Relaxed structures: Pnma IrSi(010) on P63/m Ba4Ta2O9(0001)

2 cells of IrSi(010) on 2 of Ba4Ta2O9(0001), with [001] along [11-20]; the film is strained by −2.8% and −4.9% in the plane and +7.2% along its normal. The learned potential PET-MAD placed the film on the substrate, for up to three pairs of terminations. DFT then relaxed up to 6 Å on each side of the interface, with the rest of the substrate held and the rest of the film rigid, and the same atoms of each slab alone.

The interface (24 Ba, 32 Ir, 54 O, 32 Si and 12 Ta atoms), relaxed in r2SCAN+rVV10:
154
Lattice="6.0695 0 0 0 10.5126 0 0 0 53.76" pbc="T T F"
Ba 0.036 10.47 7.315
O 2.014 10.033 8.632
O 5.711 1.758 8.8
O 2.607 7.179 8.827
O 4.799 9.132 8.794
O 1.551 4.026 8.851
O 4.758 4.54 8.882
Ba 0.042 6.808 9.146
Ba 3.032 1.915 9.273
Ta 3.088 8.76 9.635
Ta 6.051 3.471 9.657
Ba 3.043 5.264 10.973
O 0.258 5 11.136
O 4.215 7.766 11.13
O 1.602 8.309 11.1
O 3.35 10.291 11.134
Ba 6.066 0.001 11.231
O 1.175 2.469 11.164
O 4.607 2.931 11.177
Ta 0 3.504 12.627
Ta 3.035 8.761 12.627
Ba 3.035 1.752 13.074
Ba 0 7.008 13.074
O 5.654 1.862 13.471
O 1.63 3.966 13.471
O 4.855 4.685 13.471
O 2.619 7.118 13.471
O 4.665 9.222 13.471
O 1.82 9.941 13.471
Ba 0 0 15.245
Ba 3.035 5.256 15.245
O 4.249 0.571 17.019
O 1.405 1.291 17.019
O 3.45 3.394 17.019
O 1.214 5.827 17.019
O 4.439 6.547 17.019
O 0.415 8.651 17.019
Ba 0 3.504 17.416
Ba 3.035 8.761 17.416
Ta 3.035 1.752 17.863
Ta 0 7.008 17.863
Ba 0 0 19.349
O 2.745 0.235 19.349
O 4.494 2.26 19.349
O 1.866 2.762 19.349
Ba 3.035 5.256 19.349
O 5.779 5.491 19.349
O 1.459 7.516 19.349
O 4.9 8.018 19.349
Ta 3.035 1.752 20.835
Ta 0 7.008 20.835
Ba 0 3.504 21.283
Ba 3.035 8.761 21.283
O 4.249 0.571 21.68
O 1.405 1.291 21.68
O 3.45 3.394 21.68
O 1.214 5.827 21.68
O 4.439 6.547 21.68
O 0.415 8.651 21.68
Ba 0 0 23.454
Ba 3.035 5.256 23.454
O 5.654 1.862 25.228
O 1.63 3.966 25.228
O 4.855 4.685 25.228
O 2.619 7.118 25.228
O 4.665 9.222 25.228
O 1.82 9.941 25.228
Ba 3.035 1.752 25.624
Ba 0 7.008 25.624
Ta 0.002 3.501 26.08
Ta 3.035 8.765 26.06
Ba 3.037 5.245 27.478
O 4.211 7.737 27.54
O 1.573 8.195 27.513
O 1.179 2.486 27.553
O 4.649 3.046 27.609
O 0.325 5.025 27.558
O 3.296 10.252 27.562
Ba 0.007 0.013 27.71
Ta 3.022 8.717 29.043
Ta 0.077 3.488 29.07
Ba 0.013 7.183 29.459
Ba 3.079 1.517 29.64
O 1.803 3.845 29.841
O 1.702 9.781 29.804
O 5.66 1.909 29.891
O 2.674 7.001 29.852
O 4.574 9.293 29.876
O 5.113 4.786 30.042
Ba 3.121 5.169 31.378
Ir 2.087 1.135 34.343
Si 4.25 1.944 34.355
Ir 2.676 3.746 34.436
Si 0.529 4.574 34.397
Ir 2.1 6.395 34.44
Si 4.252 7.215 34.412
Ir 2.654 9.02 34.364
Si 0.502 9.833 34.356
Ir 5.692 0.979 35.914
Ir 5.14 3.608 35.938
Ir 5.127 8.875 35.936
Si 3.354 0.055 36.042
Ir 5.715 6.245 35.959
Si 1.374 2.65 36.072
Si 3.411 5.318 36.088
Si 1.384 7.979 36.076
Ir 2.091 0.978 37.838
Si 4.391 1.903 37.765
Ir 2.68 3.606 37.82
Si 0.386 4.534 37.77
Ir 2.099 6.239 37.835
Si 4.391 7.175 37.78
Si 0.375 9.8 37.774
Ir 2.675 8.869 37.855
Ir 5.713 0.973 39.53
Ir 5.133 3.6 39.536
Ir 5.712 6.225 39.532
Ir 5.13 8.857 39.536
Si 3.454 0.067 39.565
Si 1.327 2.696 39.554
Si 3.447 5.317 39.559
Si 1.317 7.946 39.564
Ir 2.114 0.987 41.289
Si 4.374 1.914 41.291
Ir 2.655 3.605 41.291
Si 0.414 4.539 41.293
Ir 2.114 6.243 41.289
Si 4.374 7.17 41.291
Ir 2.655 8.861 41.291
Si 0.414 9.795 41.293
Si 3.417 0.036 43.05
Ir 5.7 0.969 42.994
Ir 5.141 3.6 42.991
Si 3.417 5.292 43.05
Ir 5.7 6.226 42.994
Ir 5.141 8.856 42.991
Si 1.353 2.662 43.055
Si 1.353 7.918 43.055
Si 4.411 1.903 44.79
Si 0.363 4.533 44.793
Si 4.411 7.159 44.79
Si 0.363 9.789 44.793
Ir 2.111 0.961 44.887
Ir 2.662 3.589 44.89
Ir 2.111 6.218 44.887
Ir 2.662 8.845 44.89
Si 3.569 0.018 46.444
Ir 5.71 0.865 46.444
Si 1.208 2.646 46.448
Ir 5.134 3.492 46.441
Si 3.569 5.275 46.444
Ir 5.71 6.121 46.444
Si 1.208 7.902 46.448
Ir 5.134 8.748 46.441

The slab of P63/m Ba4Ta2O9(0001) alone (24 Ba, 54 O and 12 Ta atoms), relaxed in r2SCAN+rVV10:
90
Lattice="6.0695 0 0 0 10.5126 0 0 0 38.4" pbc="T T F"
Ba 0.036 10.47 7.165
O 2.014 10.033 8.482
O 5.711 1.758 8.65
O 4.799 9.132 8.643
O 1.551 4.026 8.701
O 4.758 4.54 8.732
O 2.607 7.179 8.677
Ba 0.042 6.808 8.996
Ba 3.032 1.915 9.123
Ta 6.051 3.471 9.506
Ta 3.088 8.76 9.485
Ba 3.043 5.264 10.823
O 1.602 8.309 10.949
O 1.175 2.469 11.014
O 4.607 2.931 11.027
O 0.258 5 10.986
O 4.215 7.766 10.98
O 3.35 10.291 10.984
Ba 6.066 0.001 11.081
Ta 0 3.504 12.476
Ta 3.035 8.761 12.476
Ba 3.035 1.752 12.924
Ba 0 7.008 12.924
O 5.654 1.862 13.321
O 1.63 3.966 13.321
O 4.855 4.685 13.321
O 2.619 7.118 13.321
O 4.665 9.222 13.321
O 1.82 9.941 13.321
Ba 0 0 15.095
Ba 3.035 5.256 15.095
O 4.249 0.571 16.869
O 1.405 1.291 16.869
O 3.45 3.394 16.869
O 1.214 5.827 16.869
O 4.439 6.547 16.869
O 0.415 8.651 16.869
Ba 0 3.504 17.265
Ba 3.035 8.761 17.265
Ta 3.035 1.752 17.713
Ta 0 7.008 17.713
Ba 0 0 19.199
O 2.745 0.235 19.199
O 4.494 2.26 19.199
O 1.866 2.762 19.199
Ba 3.035 5.256 19.199
O 5.779 5.491 19.199
O 1.459 7.516 19.199
O 4.9 8.018 19.199
Ta 3.035 1.752 20.685
Ta 0 7.008 20.685
Ba 0 3.504 21.133
Ba 3.035 8.761 21.133
O 4.249 0.571 21.529
O 1.405 1.291 21.529
O 3.45 3.394 21.529
O 1.214 5.827 21.529
O 4.439 6.547 21.529
O 0.415 8.651 21.529
Ba 0 0 23.303
Ba 3.035 5.256 23.303
O 5.654 1.862 25.078
O 1.63 3.966 25.078
O 4.855 4.685 25.078
O 2.619 7.118 25.078
O 4.665 9.222 25.078
O 1.82 9.941 25.078
Ba 3.035 1.752 25.474
Ba 0 7.008 25.474
Ta 6.068 3.502 25.93
Ta 3.035 8.764 25.907
Ba 3.027 5.262 27.297
O 1.18 2.507 27.428
O 0.313 5.033 27.42
O 4.206 7.726 27.384
O 1.574 8.196 27.368
O 3.301 10.256 27.404
Ba 0.01 0.004 27.548
O 4.636 3.052 27.456
Ta 0.052 3.503 28.92
Ta 3.019 8.731 28.888
Ba 6.068 7.177 29.246
Ba 3.073 1.555 29.37
O 5.637 1.93 29.737
O 2.667 7.015 29.744
O 4.589 9.276 29.702
O 1.726 9.808 29.66
O 1.762 3.879 29.763
O 5.052 4.784 29.915
Ba 3.086 5.211 31.227

The strained slab of Pnma IrSi(010) alone (32 Ir and 32 Si atoms), relaxed in r2SCAN+rVV10:
64
Lattice="6.0695 0 0 0 10.5126 0 0 0 25.6" pbc="T T F"
Ir 2.117 1.138 6.76
Si 4.266 1.953 6.769
Ir 2.684 3.766 6.76
Si 0.535 4.582 6.769
Ir 2.117 6.394 6.76
Si 4.266 7.21 6.769
Ir 2.684 9.022 6.76
Si 0.535 9.838 6.769
Ir 5.723 0.987 8.318
Ir 5.148 3.615 8.318
Ir 5.723 6.243 8.318
Ir 5.148 8.871 8.318
Si 3.394 0.059 8.438
Si 1.407 2.687 8.438
Si 3.394 5.315 8.438
Si 1.407 7.943 8.438
Si 4.403 1.913 10.15
Si 0.399 4.541 10.148
Si 4.403 7.17 10.15
Si 0.399 9.797 10.148
Ir 2.111 0.984 10.213
Ir 2.691 3.613 10.213
Ir 2.111 6.241 10.213
Ir 2.691 8.869 10.213
Si 3.466 0.07 11.937
Ir 5.727 0.976 11.906
Si 1.336 2.699 11.933
Ir 5.145 3.606 11.91
Si 3.466 5.327 11.937
Ir 5.727 6.233 11.906
Si 1.336 7.955 11.933
Ir 5.145 8.862 11.91
Ir 2.129 0.994 13.663
Si 4.388 1.921 13.666
Ir 2.67 3.612 13.666
Si 0.428 4.546 13.667
Ir 2.129 6.25 13.663
Si 4.388 7.177 13.666
Ir 2.67 8.869 13.666
Si 0.428 9.802 13.667
Si 3.432 0.043 15.424
Ir 5.715 0.977 15.368
Si 1.368 2.669 15.429
Ir 5.155 3.607 15.365
Si 3.432 5.3 15.424
Ir 5.715 6.233 15.368
Si 1.368 7.926 15.429
Ir 5.155 8.864 15.365
Si 4.426 1.91 17.164
Si 0.378 4.54 17.167
Si 4.426 7.166 17.164
Si 0.378 9.797 17.167
Ir 2.125 0.969 17.261
Ir 2.677 3.596 17.264
Ir 2.125 6.225 17.261
Ir 2.677 8.853 17.264
Si 3.583 0.026 18.818
Ir 5.724 0.872 18.818
Si 1.223 2.653 18.822
Ir 5.148 3.499 18.816
Si 3.583 5.282 18.818
Ir 5.724 6.128 18.818
Si 1.223 7.91 18.822
Ir 5.148 8.756 18.816
